Relaxed surfaces of ScRh2Cd (Fm-3m)

Miller indices refer to the conventional cell with roughly a = 6.4 Å. A slab's termination, or an adsorbate's site, needn't be the most stable one. Unless it was free, the lattice is the bulk crystal's, which may come from another functional.

A (110) slab (4 Cd, 8 Rh and 4 Sc atoms), relaxed in RPBE:
16
Lattice="4.596 0 0 0 6.4997 0 0 0 21.794" pbc="T T F"
Cd 0 3.25 7.132
Sc 0 0 7.558
Rh 2.298 1.72 7.664
Rh 2.298 4.78 7.664
Rh 0 1.643 9.637
Rh 0 4.857 9.637
Cd 2.298 0 9.826
Sc 2.298 3.25 9.828
Sc 0 0 11.966
Cd 0 3.25 11.968
Rh 2.298 1.607 12.157
Rh 2.298 4.892 12.157
Rh 0 1.53 14.13
Rh 0 4.97 14.13
Sc 2.298 3.25 14.236
Cd 2.298 0 14.662

A (110) slab with O added as an adsorbate (8 Cd, 1 O, 16 Rh and 8 Sc atoms), relaxed in RPBE with the first 16 atoms held:
33
Lattice="4.596 6.4997 0 -4.596 6.4997 0 0 0 21.794" pbc="T T F"
Cd 0 3.25 5.882
Cd 0 9.75 5.882
Sc 0 0 6.308
Sc 0 6.5 6.308
Rh -2.298 4.78 6.414
Rh 2.298 4.78 6.414
Rh -2.298 8.22 6.414
Rh 2.298 8.22 6.414
Rh 0 1.643 8.387
Rh 0 4.857 8.387
Rh 0 8.142 8.387
Rh 0 11.357 8.387
Sc -2.298 3.25 8.578
Sc 2.298 3.25 8.578
Cd -2.298 6.5 8.576
Cd 2.298 6.5 8.576
Sc 0 6.53 10.626
Sc 0 12.969 10.626
Cd 0 3.25 10.698
Cd 0 9.75 10.749
Rh -2.284 4.885 10.976
Rh 2.284 4.885 10.976
Rh -2.312 8.115 10.976
Rh 2.312 8.115 10.976
Rh 0 7.964 12.833
Rh 0 11.535 12.833
Rh 0 1.267 12.902
Rh 0 5.233 12.902
Sc -2.015 3.25 13.128
Sc 2.015 3.25 13.128
Cd -2.298 6.5 13.491
Cd 2.298 6.5 13.491
O 0 3.25 13.738
